Relaxed structures: Pm-3m LaPd3(111) on I4/mmm Ba2HfS4(001)

5 cells of LaPd3(111) on 6 of Ba2HfS4(001), with [1-21] along [010]; the film is strained by −0.2% and −3.9% in the plane and +2.1% along its normal. The learned potential PET-MAD placed the film on the substrate, for up to three pairs of terminations. DFT then relaxed up to 6 Å on each side of the interface, with the rest of the substrate held and the rest of the film rigid, and the same atoms of each slab alone.

The interface (36 Ba, 18 Hf, 25 La, 75 Pd and 72 S atoms), relaxed in r2SCAN+rVV10:
226
Lattice="-9.8442 0 0 -4.9221 -14.7663 0 0 0 48" pbc="T T F"
S -9.847 -9.848 7.223
S -4.925 -9.848 7.223
S -9.847 -4.926 7.223
S -4.925 -4.926 7.223
S -4.925 -0.004 7.223
S -0.003 -0.004 7.223
Ba -12.302 -12.308 7.642
Ba -7.38 -12.308 7.642
Ba -12.302 -7.386 7.642
Ba -7.38 -7.386 7.642
Ba -7.38 -2.463 7.642
Ba -2.458 -2.463 7.642
Hf -9.843 -9.846 9.742
Hf -4.921 -9.846 9.742
Hf -9.843 -4.924 9.742
Hf -4.921 -4.924 9.742
Hf -9.843 -0.002 9.742
Hf -4.921 -0.002 9.742
S -9.84 -12.307 9.783
S -4.918 -12.307 9.783
S -12.304 -9.847 9.783
S -7.382 -9.847 9.783
S -9.84 -7.385 9.783
S -4.918 -7.385 9.783
S -7.382 -4.925 9.783
S -2.46 -4.925 9.783
S -9.84 -2.463 9.783
S -4.918 -2.463 9.783
S -7.382 -0.003 9.783
S -2.46 -0.003 9.783
Ba -12.305 -12.305 12.017
Ba -7.383 -12.305 12.017
Ba -7.383 -7.383 12.017
Ba -2.461 -7.383 12.017
Ba -7.383 -2.461 12.017
Ba -2.461 -2.461 12.017
S -9.844 -9.844 12.336
S -4.922 -9.844 12.336
S -9.844 -4.922 12.336
S -4.922 -4.922 12.336
S -4.922 0 12.336
S 0 0 12.336
S -12.305 -12.305 15.091
S -7.383 -12.305 15.091
S -7.383 -7.383 15.091
S -2.461 -7.383 15.091
S -7.383 -2.461 15.091
S -2.461 -2.461 15.091
Ba -9.844 -9.844 15.41
Ba -4.922 -9.844 15.41
Ba -9.844 -4.922 15.41
Ba -4.922 -4.922 15.41
Ba -4.922 0 15.41
Ba 0 0 15.41
Hf -12.305 -12.305 17.648
S -9.844 -12.305 17.648
Hf -7.383 -12.305 17.648
S -4.922 -12.305 17.648
S -12.305 -9.844 17.648
S -7.383 -9.844 17.648
S -9.844 -7.383 17.648
Hf -7.383 -7.383 17.648
S -4.922 -7.383 17.648
Hf -2.461 -7.383 17.648
S -7.383 -4.922 17.648
S -2.461 -4.922 17.648
S -9.844 -2.461 17.648
Hf -7.383 -2.461 17.648
S -4.922 -2.461 17.648
Hf -2.461 -2.461 17.648
S -7.383 0 17.648
S -2.461 0 17.648
Ba -9.844 -9.844 19.886
Ba -4.922 -9.844 19.886
Ba -9.844 -4.922 19.886
Ba -4.922 -4.922 19.886
Ba -4.922 0 19.886
Ba 0 0 19.886
S -12.305 -12.305 20.204
S -7.383 -12.305 20.204
S -7.383 -7.383 20.204
S -2.461 -7.383 20.204
S -7.383 -2.461 20.204
S -2.461 -2.461 20.204
S -9.844 -9.844 22.96
S -4.922 -9.844 22.96
S -9.844 -4.922 22.96
S -4.922 -4.922 22.96
S -4.922 0 22.96
S 0 0 22.96
Ba -12.305 -12.305 23.279
Ba -7.383 -12.305 23.279
Ba -7.383 -7.383 23.279
Ba -2.461 -7.383 23.279
Ba -7.383 -2.461 23.279
Ba -2.461 -2.461 23.279
Hf -9.84 -9.833 25.416
Hf -4.918 -0.013 25.416
Hf -4.921 -14.738 25.536
S -9.845 -12.306 25.458
S -4.924 -12.305 25.482
Hf -4.922 -9.873 25.538
S -12.307 -9.836 25.518
S -7.382 -9.824 25.524
S -9.852 -7.362 25.494
Hf -9.848 -4.894 25.483
S -7.39 -4.916 25.521
Hf -4.926 -4.95 25.487
S -2.469 -4.93 25.519
S -4.928 -2.483 25.497
S -7.384 -0.009 25.513
S -2.46 -0.021 25.527
S -4.922 -7.411 25.669
S -9.847 -2.434 25.655
Ba -12.143 -12.303 27.7
Ba -7.527 -12.311 27.686
Ba -12.185 -7.404 27.717
Ba -7.514 -7.333 27.709
Ba -2.586 -2.513 27.709
Ba -7.278 -2.431 27.711
S -9.86 -9.837 27.951
S -4.943 -0.006 27.952
S -9.881 -4.93 28.098
S -4.957 -4.909 28.111
S -4.912 -14.448 28.211
S -4.922 -10.185 28.212
La -4.898 -12.322 30.506
Pd -4.918 -9.301 30.576
La -4.878 -6.347 30.638
La -9.798 -3.533 30.638
Pd -9.84 -0.581 30.578
La -9.781 -9.4 30.661
Pd -9.808 -6.468 30.721
Pd -4.888 -3.416 30.701
La -4.86 -0.477 30.658
Pd -9.811 -12.323 30.843
Pd -12.268 -13.766 30.867
Pd -7.297 -13.828 30.856
Pd -12.267 -10.885 30.868
Pd -7.299 -10.827 30.856
Pd -7.319 -7.936 30.883
Pd -12.256 -7.841 30.899
Pd -2.389 -4.971 30.859
Pd -7.313 -4.918 30.859
Pd -7.333 -2.047 30.899
Pd -2.4 -1.953 30.882
Pd -10.617 -13.817 33.238
Pd -5.666 -13.798 33.175
Pd -13.098 -12.328 33.209
La -8.14 -12.327 33.246
Pd -5.667 -10.854 33.176
Pd -10.616 -10.838 33.238
La -3.251 -9.378 33.228
Pd -10.606 -7.9 33.222
Pd -5.662 -7.909 33.175
La -8.156 -6.422 33.236
Pd -3.248 -6.413 33.24
Pd -5.684 -4.951 33.21
Pd -10.605 -4.934 33.211
Pd -8.17 -3.474 33.242
La -3.234 -3.466 33.234
Pd -5.682 -1.989 33.216
Pd -0.741 -1.977 33.173
La -8.172 -0.511 33.227
Pd -8.161 -9.38 33.257
Pd -3.239 -0.508 33.256
Pd -13.889 -13.801 35.675
Pd -8.968 -13.802 35.676
La -11.427 -12.324 35.676
Pd -6.505 -12.324 35.676
Pd -8.967 -10.847 35.675
Pd -4.046 -10.849 35.676
Pd -11.427 -9.37 35.676
La -6.505 -9.371 35.676
Pd -8.968 -7.896 35.676
Pd -4.045 -7.894 35.675
La -11.428 -6.418 35.676
Pd -6.505 -6.417 35.676
Pd -8.967 -4.941 35.675
Pd -4.046 -4.942 35.676
La -6.505 -3.464 35.676
Pd -1.583 -3.464 35.676
Pd -8.968 -1.989 35.676
Pd -4.045 -1.988 35.675
Pd -6.505 -0.511 35.676
La -1.583 -0.511 35.676
Pd -12.267 -13.83 38.144
Pd -7.343 -13.767 38.145
Pd -9.764 -12.323 38.148
La -4.861 -12.323 38.109
Pd -7.345 -10.877 38.144
Pd -12.265 -10.813 38.145
La -9.783 -9.37 38.109
Pd -4.842 -9.37 38.148
Pd -12.267 -7.923 38.144
Pd -7.343 -7.86 38.145
Pd -9.764 -6.417 38.148
La -4.861 -6.416 38.109
Pd -7.345 -4.97 38.144
Pd -2.42 -4.907 38.145
La -9.783 -3.463 38.109
Pd -4.842 -3.464 38.148
Pd -7.343 -1.954 38.145
Pd -2.423 -2.017 38.144
Pd -9.764 -0.51 38.148
La -4.861 -0.51 38.109
Pd -10.599 -13.78 40.478
Pd -5.673 -13.814 40.478
Pd -13.043 -12.321 40.485
Pd -10.595 -10.86 40.478
Pd -5.677 -10.827 40.478
Pd -8.121 -9.368 40.485
Pd -10.599 -7.874 40.478
Pd -5.673 -7.907 40.478
Pd -3.199 -6.415 40.485
Pd -10.595 -4.954 40.478
Pd -5.677 -4.92 40.478
Pd -8.121 -3.461 40.485
Pd -5.673 -2.001 40.478
Pd -0.755 -1.967 40.478
Pd -3.199 -0.508 40.485
La -8.134 -12.317 40.809
La -3.212 -9.364 40.809
La -8.134 -6.41 40.809
La -3.212 -3.457 40.809
La -8.134 -0.504 40.809

The strained slab of Pm-3m LaPd3(111) alone (25 La and 75 Pd atoms), relaxed in r2SCAN+rVV10:
100
Lattice="-9.8442 0 0 -4.9221 -14.7663 0 0 0 24" pbc="T T F"
La -4.88 -12.322 6.862
La -9.802 -9.369 6.862
La -4.88 -6.415 6.862
La -9.802 -3.462 6.864
La -4.88 -0.509 6.862
Pd -12.253 -13.781 7.202
Pd -7.329 -13.832 7.203
Pd -9.821 -12.326 7.203
Pd -12.251 -10.879 7.203
Pd -7.331 -10.827 7.202
Pd -4.899 -9.373 7.202
Pd -12.253 -7.874 7.202
Pd -7.329 -7.926 7.202
Pd -9.821 -6.42 7.202
Pd -2.407 -4.972 7.203
Pd -7.33 -4.921 7.202
Pd -4.899 -3.466 7.202
Pd -7.329 -2.019 7.203
Pd -2.409 -1.967 7.202
Pd -9.821 -0.513 7.202
Pd -10.596 -13.834 9.54
Pd -5.672 -13.778 9.541
Pd -13.08 -12.332 9.538
Pd -5.674 -10.881 9.54
Pd -10.594 -10.825 9.541
Pd -8.158 -9.378 9.538
Pd -10.597 -7.927 9.54
Pd -5.672 -7.872 9.54
Pd -3.236 -6.425 9.538
Pd -5.674 -4.974 9.54
Pd -10.595 -4.918 9.54
Pd -8.158 -3.472 9.538
Pd -5.672 -1.965 9.541
Pd -0.752 -2.021 9.54
Pd -3.236 -0.518 9.538
La -8.15 -12.332 9.565
La -3.228 -9.379 9.565
La -8.15 -6.426 9.565
La -3.228 -3.472 9.565
La -8.15 -0.519 9.565
Pd -13.883 -13.806 12.002
Pd -8.962 -13.807 12.002
La -11.422 -12.329 12.003
Pd -6.499 -12.329 12.003
Pd -8.961 -10.853 12.002
Pd -4.04 -10.854 12.002
Pd -11.421 -9.376 12.003
La -6.5 -9.376 12.003
Pd -8.962 -7.901 12.002
Pd -4.039 -7.899 12.002
La -11.422 -6.423 12.003
Pd -6.499 -6.422 12.003
Pd -8.961 -4.946 12.002
Pd -4.04 -4.947 12.002
La -6.5 -3.47 12.003
Pd -1.577 -3.469 12.003
Pd -8.962 -1.994 12.002
Pd -4.039 -1.993 12.002
Pd -6.499 -0.516 12.003
La -1.578 -0.516 12.003
La -4.856 -12.328 14.435
La -9.778 -9.375 14.435
La -4.856 -6.421 14.435
La -9.778 -3.468 14.435
La -4.856 -0.515 14.435
Pd -12.261 -13.835 14.471
Pd -7.337 -13.772 14.471
Pd -9.759 -12.328 14.475
Pd -7.339 -10.882 14.471
Pd -12.259 -10.818 14.471
Pd -4.837 -9.375 14.475
Pd -12.261 -7.928 14.471
Pd -7.337 -7.865 14.471
Pd -9.759 -6.422 14.475
Pd -7.339 -4.975 14.471
Pd -2.415 -4.912 14.471
Pd -4.837 -3.469 14.475
Pd -7.337 -1.959 14.471
Pd -2.417 -2.022 14.471
Pd -9.759 -0.515 14.475
Pd -10.594 -13.785 16.804
Pd -5.668 -13.819 16.805
Pd -13.038 -12.326 16.812
Pd -10.59 -10.866 16.805
Pd -5.672 -10.832 16.804
Pd -8.116 -9.373 16.812
Pd -10.594 -7.879 16.804
Pd -5.668 -7.912 16.805
Pd -3.194 -6.42 16.812
Pd -10.59 -4.959 16.805
Pd -5.672 -4.926 16.804
Pd -8.116 -3.466 16.812
Pd -5.668 -2.006 16.805
Pd -0.75 -1.972 16.804
Pd -3.194 -0.513 16.812
La -8.129 -12.322 17.135
La -3.207 -9.369 17.135
La -8.129 -6.416 17.135
La -3.207 -3.462 17.135
La -8.129 -0.509 17.135
